Relaxed structures: amorphous Zr61Al31Hf8 oxide

A learned potential made each cell by melting and quenching, and DFT then relaxed it at 0 K.

A cell of the glass, with its volume free (Al10Hf3O63Zr21), relaxed in r2SCAN+rVV10:
97
Lattice="10.448 0 0 0 10.448 0 0 0 10.448" pbc="T T T"
Al 2.106 8.408 0.078
O 9.758 3.799 0.168
O 8.376 1.418 0.27
O 9.537 6.889 0.261
Zr 6.252 8.199 0.431
O 0.342 9.089 0.445
O 0.902 1.426 0.452
O 5.416 6.399 0.517
O 6.808 3.912 0.587
Zr 5.168 2.553 0.713
O 2.253 6.834 1.053
Al 2.384 0.996 1.335
Al 0.087 2.734 1.29
O 4.095 4.436 1.33
O 2.803 9.631 1.342
O 6.264 1.016 1.532
Zr 6.203 5.23 2.049
O 7.519 6.991 2.005
Zr 9.555 8.042 1.979
Al 8.076 1.02 2.134
O 3.789 1.646 2.227
O 5.711 8.903 2.301
O 1.439 3.231 2.356
O 9.46 2.143 2.568
O 10.359 5.902 2.593
Al 1.576 6.461 2.641
O 8.455 9.692 2.561
O 5.509 3.333 2.739
O 1.347 0.629 2.88
Al 2.116 9.519 3.01
O 1.076 8.127 3.107
Zr 5.247 0.286 3.186
Zr 3.351 3.532 3.204
O 7.502 4.465 3.694
O 2.704 5.56 3.655
O 5.48 6.516 3.721
O 7.152 1.463 3.765
Zr 6.933 8.026 3.825
Zr 0.476 2.101 4.127
O 8.976 7.472 4.103
O 3.448 9.854 4.114
Hf 9.222 5.316 4.168
Al 6.306 3.113 4.303
O 2.456 2.589 4.717
O 4.907 1.509 4.812
O 6.187 9.673 4.843
O 4.729 4.048 4.881
O 0.285 4.19 4.902
Zr 4.095 5.976 5.166
O 9.294 1.764 5.437
O 1.165 0.724 5.526
Zr 3.2 0.854 5.624
Zr 7.357 0.911 5.786
O 7.069 7.584 5.914
O 6.677 2.843 6.044
O 8.928 5.813 6.083
O 1.068 6.777 6.216
Zr 9.605 7.91 6.172
O 8.707 9.804 6.156
Al 1.121 5.009 6.268
O 3.835 7.595 6.317
O 2.861 4.643 6.642
O 5.543 5.66 6.608
Zr 5.615 8.573 6.905
O 0.669 9.176 6.866
Zr 10.169 0.657 6.96
Hf 5.105 3.747 7.085
O 3.686 9.853 7.132
O 3.77 2.055 7.384
O 6.259 0.005 7.471
Zr 7.416 6.052 7.548
Zr 2.226 8.135 7.573
O 0.613 4.377 7.832
O 8.38 1.671 7.988
O 8.921 7.594 8.009
O 1.058 1.553 8.303
O 6.644 4.22 8.261
Zr 2.231 3.294 8.45
O 6.281 7.572 8.502
Zr 4.249 0.497 8.817
O 8.75 5.075 8.782
O 9.693 10.072 8.845
O 4.119 4.189 8.934
O 0.898 7.385 9.046
O 2.229 9.783 9.24
Zr 7.547 0.25 9.303
O 3.397 7.542 9.294
O 5.981 1.839 9.374
Zr 8.009 3.275 9.456
Al 9.669 8.307 9.512
Al 0.717 0.242 9.65
Hf 0.042 5.47 9.637
O 5.496 9.772 9.882
O 1.851 4.54 10.036
O 3.386 1.716 10.214
Zr 3.595 5.71 10.216
O 8.051 8.919 10.339

A cell of the glass, with its volume free (Al12Hf2O66Zr22), relaxed in r2SCAN+rVV10:
102
Lattice="10.7539 0 0 0 10.7539 0 0 0 10.7539" pbc="T T T"
O 2.219 5.358 0.128
Al 8.611 2.83 0.25
O 3.886 10.003 0.193
Al 9.292 7.325 0.259
O 6.263 9.03 0.284
O 9.711 9.067 0.292
Zr 4.164 1.312 0.382
O 0.104 6.561 0.402
O 4.248 7.456 0.499
O 4.47 3.294 1.005
O 6.17 5.012 1.435
O 8.187 7.335 1.586
O 8.074 10.657 1.735
Zr 4.817 8.867 1.816
O 8.445 2.745 1.967
O 0.822 3.856 2.034
O 2.773 1.508 2.055
Zr 0.971 5.937 2.079
O 5.233 0.263 2.281
Al 4.967 4.078 2.53
Zr 8.928 9.078 2.803
Al 2.027 2.879 2.874
O 9.844 5.455 2.882
Zr 7.04 6.154 2.924
O 2.546 6.965 3.002
O 0.03 7.659 3.025
O 3.158 9.551 2.994
Al 3.682 0.454 3.105
Zr 7.252 1.214 3.209
O 5.913 7.965 3.301
O 5.772 2.743 3.363
Zr 9.834 3.47 3.361
O 3.332 3.931 3.451
O 10.488 10.067 3.632
O 5.166 5.464 3.707
Zr 1.476 8.775 4.032
O 0.822 2.384 4.07
O 7.569 10.04 4.111
O 9.041 1.739 4.191
O 7.782 4.75 4.216
O 8.282 7.549 4.155
Zr 3.357 5.885 4.498
O 3.777 1.095 4.685
O 1.342 5.337 4.724
Zr 10.001 6.449 4.772
Al 6.68 8.422 4.971
Zr 10.669 0.824 5.136
O 6.669 1.525 5.233
O 1.645 10.439 5.187
Zr 4.956 2.667 5.299
O 9.942 4.325 5.354
O 3.006 8.311 5.561
O 0.512 7.795 5.678
O 5.477 9.688 5.691
O 6.192 6.922 6.035
Zr 3.579 10.345 6.122
O 2.959 3.356 6.253
Zr 7.892 4.557 6.253
Hf 1.039 4.097 6.433
O 5.757 4.174 6.405
O 7.806 8.885 6.366
Zr 7.12 0.024 6.536
O 3.348 5.987 6.532
O 8.89 6.337 6.48
O 9.259 0.36 6.589
O 0.181 2.279 6.658
O 4.841 1.389 7.113
O 2.262 0.82 7.274
Zr 2.004 7.587 7.257
Zr 5.17 5.977 7.533
O 0.828 5.881 7.728
O 9.111 3.793 7.849
Zr 7.875 7.545 7.811
O 7.452 1.64 7.882
O 7.171 5.424 8.047
Zr 9.542 1.704 8.107
Zr 3.128 2.399 8.112
O 3.319 9.518 8.06
O 1.517 3.601 8.557
O 6.015 7.594 8.593
O 6.043 10.315 8.577
Al 5.925 1.391 8.727
O 0.985 8.811 8.682
Al 1.878 10.571 8.7
O 3.43 7.142 8.799
O 8.614 9.296 8.842
O 0.171 0.355 8.993
Al 8.372 4.761 9.199
O 4.787 2.626 9.363
Al 10.285 9.516 9.408
O 4.84 5.17 9.547
O 8.936 6.484 9.484
Hf 4.723 8.861 9.472
Zr 0.624 5.093 9.639
O 2.692 1.099 9.729
O 8.872 1.351 10.127
O 7.304 3.717 10.171
O 9.777 4.033 10.315
Al 3.623 6.184 10.276
Zr 7.64 10.365 10.505
O 6.19 1.089 10.57
Al 5.635 4.043 10.627

A cell of the glass, with its volume free (Al10Hf3O63Zr21), relaxed in r2SCAN+rVV10:
97
Lattice="10.4331 0 0 0 10.4331 0 0 0 10.4331" pbc="T T T"
Al 9.179 3.956 0.076
O 9.913 5.723 0.124
Zr 0.575 1.681 0.294
O 10.024 8.314 0.312
Zr 6.823 2.313 0.459
O 7.273 9.938 0.547
O 4.999 1.085 0.635
O 8.85 1.864 0.569
Zr 1.493 4.808 0.561
O 4.873 6.107 0.632
Al 3.406 7.851 0.677
O 7.648 4.271 0.943
O 2.354 9.328 1.006
O 2.492 1.669 1.089
Al 6.555 5.616 1.112
O 4.822 9.008 1.168
O 7.516 7.089 1.313
Al 0.657 9.25 1.396
O 0.048 3.518 1.581
O 3.18 4.175 1.595
O 0.12 0.4 1.848
Zr 9.507 6.782 1.868
Zr 6.678 8.837 2.183
Zr 3.711 0.156 2.305
Al 4.169 5.546 2.344
O 3.262 7.087 2.33
O 0.897 5.726 2.4
O 6.928 1.815 2.476
O 5.884 5.14 2.683
O 0.337 8.157 2.715
Zr 8.818 1.063 2.82
O 8.399 9.369 3.101
Al 3.084 3.259 3.177
O 4.243 1.959 3.262
O 8.795 5.54 3.401
O 5.36 9.932 3.481
Hf 0.124 4.144 3.672
O 6.186 7.461 3.65
O 1.541 2.845 3.777
O 2.576 9.711 3.825
O 9.091 2.762 3.921
O 3.506 4.846 3.914
Zr 1.808 7.236 3.868
Zr 6.956 5.681 4.414
Zr 6.042 1.979 4.55
O 10.228 0.452 4.666
O 7.762 0.733 4.694
O 0.838 5.783 4.873
O 5.799 4.047 5.044
Zr 5.054 8.53 5.04
Al 1.329 10.058 5.034
O 3.423 7.195 5.084
Zr 8.774 9.289 5.244
O 0.538 8.479 5.344
O 8.455 7.253 5.372
O 4.864 1.094 5.78
Zr 9.19 1.935 5.892
Hf 3.974 5.178 5.892
O 10.132 3.894 6.042
O 5.711 6.571 5.971
O 6.779 8.957 6.007
Zr 9.873 5.979 6.307
O 7.342 2.481 6.402
O 2.594 3.832 6.423
O 2.086 0.302 6.514
O 7.908 5.263 6.561
Al 3.823 0.396 6.914
O 4.141 9.091 6.866
O 8.942 10.305 7.071
O 0.155 1.792 7.332
Zr 7.163 7.305 7.317
O 4.859 4.229 7.546
O 3.376 6.393 7.586
Hf 1.179 3.539 7.696
Zr 6.864 3.926 7.71
O 0.632 5.59 7.943
O 9.203 7.419 7.883
Al 3.158 8.103 7.913
Al 1.045 0.333 8.016
O 1.538 8.786 8.276
O 4.239 0.708 8.604
O 6.385 5.98 8.703
O 6.926 8.858 8.694
O 1.935 1.669 8.94
O 6.86 1.142 9.095
O 8.194 3.545 9.067
Zr 4.397 5.491 9.113
Zr 0.343 7.297 9.145
Zr 8.362 10.311 9.063
O 2.764 4.115 9.372
O 4.108 8.178 9.412
O 10.386 0.165 9.455
O 0.332 3.506 9.684
Zr 5.451 9.85 9.736
Zr 3.69 2.252 9.921
O 5.372 3.522 9.965
O 2.13 6.673 10.289

A cell of the glass, with its volume free (Al12Hf3O66Zr21), relaxed in r2SCAN+rVV10:
102
Lattice="10.5156 0 0 0 10.5156 0 0 0 10.5156" pbc="T T T"
O 7.795 0.479 0.018
Zr 9.496 9.633 0.014
Al 8.891 1.962 0.204
Zr 5.756 0.597 0.389
Hf 3.976 4.335 0.392
O 2.799 8.177 0.351
O 4.524 6.311 0.673
Al 7.297 4.707 0.887
O 0.342 7.197 1.05
O 8.305 3.326 1.156
O 0.82 9.848 1.24
O 2.386 5.369 1.403
Al 6.865 7.904 1.364
O 5.706 9.297 1.438
O 3.412 0.248 1.602
O 7.759 6.266 1.613
O 8.57 8.713 1.659
Al 1.587 8.259 1.784
O 9.431 1.212 1.866
O 10.277 4.925 1.886
O 3.724 3.079 2.111
O 5.989 4.427 2.07
O 0.998 2.838 2.178
O 5.998 1.262 2.347
Al 4.053 6.647 2.372
Al 5.401 2.866 2.747
Zr 9.639 6.715 2.673
Zr 2.375 1.508 2.796
O 5.728 7.207 2.795
O 3.082 8.109 2.819
Zr 9.521 3.156 2.919
Hf 9.853 10.176 3.049
Zr 4.467 9.701 3.089
Hf 1.759 4.536 3.164
Al 6.893 5.885 3.32
O 0.383 8.436 3.329
O 8.279 4.73 3.686
O 3.576 5.655 3.757
O 0.827 6.175 3.816
O 0.829 0.586 4.093
O 8.084 7.226 4.097
O 3.77 0.84 4.166
O 8.341 2.245 4.339
O 2.471 3.056 4.326
O 8.439 9.984 4.308
O 5.956 9.631 4.39
O 0.125 3.875 4.538
O 5.676 2.709 4.554
O 6.099 5.304 4.773
Zr 7.021 0.853 4.929
Zr 1.302 7.537 5.199
Al 4.485 5.905 5.295
O 2.618 9.118 5.369
Zr 7.457 3.915 5.534
Zr 7.148 8.316 5.514
Zr 3.832 2.575 5.615
Zr 1.227 0.012 6.072
O 5.319 7.355 6.067
Al 0.106 4.524 6.163
O 3.916 4.53 6.23
O 2.905 6.786 6.309
O 0.106 8.81 6.331
O 0.152 6.286 6.406
O 7.547 10.098 6.523
O 7.159 2.099 6.658
O 2.505 1.381 6.758
Al 3.787 8.374 6.838
O 4.86 9.823 6.761
O 9.095 4.163 6.957
O 10.337 1.123 7.247
O 1.4 3.91 7.223
O 7.834 7.284 7.237
O 6.593 4.683 7.254
O 4.536 2.453 7.535
Zr 2.905 5.284 7.934
O 2.554 9.476 7.911
Zr 9.963 7.554 7.991
Zr 4.147 0.495 8.056
Zr 8.211 0.654 8.084
Zr 6.283 6.468 8.34
O 4.343 7.357 8.441
Zr 0.983 2.302 8.544
Zr 6.103 3.122 8.571
O 8.671 9.249 8.731
O 6.127 0.926 8.784
Al 8.864 4.346 8.771
O 1.477 6.413 8.815
O 4.699 4.839 8.974
O 8.152 2.615 9.054
O 9.475 6.015 9.224
O 0.435 8.8 9.34
O 2.446 1.26 9.421
O 10.328 3.665 9.646
O 2.366 4.078 9.697
O 7.221 4.882 9.65
O 10.131 1.006 9.788
O 4.379 9.823 9.795
Zr 2.118 9.814 9.947
O 6.376 7.653 10.101
Al 4.494 7.943 10.178
O 5.289 2.699 10.484
Zr 0.77 5.406 10.453

A cell of the glass, with its volume free (Al10Hf3O63Zr21), relaxed in r2SCAN+rVV10:
97
Lattice="10.6288 0 0 0 10.6288 0 0 0 10.6288" pbc="T T T"
O 0.631 9.735 0.267
O 6.368 0.612 0.391
Zr 4.445 1.276 0.603
O 4.538 9.303 0.581
Al 0.853 0.779 0.805
Zr 7.427 2.564 0.755
O 1.812 7.044 1.104
O 2.577 0.483 1.232
Zr 6.71 9.34 1.204
O 1.831 3.849 1.32
O 8.766 9.62 1.327
Al 2.626 5.473 1.396
Zr 2.332 9.01 1.391
O 4.376 4.965 1.558
O 7.49 4.347 1.742
O 10.616 1.544 2.13
O 4.905 2.145 2.343
O 7.831 1.467 2.406
O 7.474 7.635 2.45
Al 0.834 3.064 2.536
O 10.228 4.225 2.943
O 9.885 6.773 2.867
O 0.735 9.066 2.904
Zr 8.078 5.726 2.994
O 6.085 10.047 3.014
Zr 9.295 8.703 3.105
O 2.441 5.486 3.215
O 3.28 8.863 3.225
Zr 4.021 3.87 3.304
Al 9.345 1.473 3.451
O 2.337 2.816 3.537
Al 4.76 9.414 3.949
Zr 6.369 1.29 4.019
Hf 0.581 5.678 3.96
O 9.179 10.485 4.163
O 6.592 5.82 4.466
O 0.022 2.208 4.564
O 8.105 2.303 4.596
O 5.389 3.044 4.599
O 4.595 0.299 4.84
O 1.894 0.4 4.827
Zr 1.725 9.174 4.751
Al 1.748 2.074 5.014
O 9.053 5.334 4.996
O 0.925 7.216 5.239
O 8.936 8.187 5.223
O 5.134 8.279 5.187
Al 5.237 6.578 5.363
O 4.054 5.208 5.475
O 0.843 4.409 5.574
Zr 9.398 3.323 5.785
O 6.863 0.081 5.893
Al 7.628 5.657 6.047
O 2.858 2.791 6.203
Zr 8.774 10.185 6.203
O 0.334 9.456 6.431
Zr 5.413 3.61 6.54
O 7.354 3.946 6.547
O 3.035 9.205 6.514
O 9.423 1.399 6.802
Zr 10.175 7.518 6.798
Zr 4.961 10.252 6.767
Zr 2.299 4.793 6.897
O 6.127 6.317 6.861
O 5.071 1.733 7.255
O 8.616 6.22 7.503
O 9.737 3.805 7.742
O 1.175 6.265 7.73
O 8.508 8.79 7.771
O 1.336 0.954 7.946
Hf 1.832 9.656 8.031
O 4.234 4.271 8.084
Zr 3.14 1.999 8.15
O 5.503 8.839 8.153
O 1.681 3.532 8.341
Zr 6.902 7.288 8.549
O 3.683 0.02 8.626
O 0.291 8.428 8.649
Zr 10.151 1.968 8.665
Hf 9.02 4.973 9.254
O 9.219 0.372 9.362
O 7.003 5.367 9.481
O 2.639 8.362 9.529
Al 4.392 8.565 9.564
O 5.074 6.92 9.713
Zr 1.054 6.735 9.764
Zr 9.338 9.132 9.922
O 8.755 3.053 9.984
Zr 4.903 4.883 10.044
O 9.55 6.905 9.973
O 3.313 2.567 10.085
O 0.27 4.843 10.071
O 2.78 5.297 10.146
O 7.335 8.509 10.124
Al 1.695 3.668 10.175
O 0.757 2.075 10.296
O 5.708 3.039 10.49

A cell of the glass, with its volume free (Al10Hf3O63Zr21), relaxed in r2SCAN+rVV10:
97
Lattice="10.6019 0 0 0 10.6019 0 0 0 10.6019" pbc="T T T"
Al 1.498 9.287 0.012
Al 4.805 5.46 0.075
Zr 8.888 8.015 0.069
O 7.971 1.434 0.4
Hf 2.061 4.13 0.547
O 2.137 2.148 0.646
Zr 6.95 3.346 0.559
O 0.1 4.6 0.777
O 2.649 8.187 0.834
Zr 4.677 8.703 0.826
Al 9.482 0.787 0.96
O 6.107 5.168 1.356
O 9.056 9.736 1.442
O 6.056 10.235 1.382
O 3.536 5.197 1.473
O 1.307 10.223 1.513
O 8.452 6.999 1.662
O 10.259 1.812 2.159
O 6.092 2.327 2.241
O 8.205 3.872 2.206
O 5.589 7.612 2.394
O 3.97 9.566 2.604
Zr 1.654 1.352 2.746
O 1.701 3.729 2.65
Zr 10.158 3.92 2.754
Zr 7.057 6.189 2.846
Hf 2.093 8.597 2.831
Zr 5.3 0.59 3.063
Al 2.919 4.971 3.152
O 0.101 8.246 3.232
O 1.884 6.403 3.303
O 3.578 1.684 3.424
Zr 8.996 9.413 3.502
Zr 7.323 2.796 3.805
O 9.835 5.51 3.835
O 7.529 0.617 3.894
O 1.795 10.252 3.947
Al 4.974 8.28 3.975
Al 0.35 6.751 4.159
O 6.764 4.686 4.322
O 8.052 7.878 4.306
O 3.929 4.244 4.378
O 3.317 8.04 4.522
O 9.178 3.065 4.562
O 5.557 9.802 4.63
O 0.975 2.002 4.682
O 5.851 6.954 4.844
O 5.662 1.99 4.94
O 9.849 10.302 4.984
Al 3.851 2.459 5.112
Zr 1.065 0.226 5.699
Zr 5.387 5.043 5.842
O 0.761 7.292 5.776
Zr 6.773 0.319 5.922
Al 7.339 7.461 5.922
O 3.148 1.047 6.07
Zr 10.187 3.016 6.304
O 1.18 4.177 6.384
Zr 2.776 7.708 6.442
O 3.737 5.97 6.643
O 4.065 3.514 6.726
O 8.705 6.612 6.797
O 7.116 9.05 6.802
O 8.318 1.28 6.901
O 2.03 9.527 6.965
O 6.606 3.936 7.133
O 6.293 6.51 7.257
O 4.394 8.66 7.378
O 5.565 0.926 7.454
O 0.364 1.395 7.478
O 9.949 9.261 7.495
Zr 2.499 4.733 7.722
Zr 10.417 7.334 7.669
O 9.403 4.098 7.776
Zr 3.677 10.583 7.763
O 1.734 6.619 8.048
Zr 9.201 0.194 8.315
Hf 7.745 5.316 8.324
Zr 5.236 2.857 8.353
Zr 6.098 8.284 8.53
O 3.332 1.94 8.608
O 1.078 3.721 9.233
O 9.734 6.186 9.251
Zr 1.519 1.598 9.379
O 2.319 10.302 9.433
O 7.492 7.129 9.461
O 7.754 9.774 9.515
O 5.965 4.489 9.553
Al 10.07 4.487 9.64
O 3.477 4.604 9.631
O 5.187 9.805 9.671
O 10.317 0.783 9.989
O 5.804 1.897 10.033
O 8.405 4.066 9.99
O 0.108 8.461 9.968
O 4.957 7.158 10.125
Al 6.601 0.336 10.448
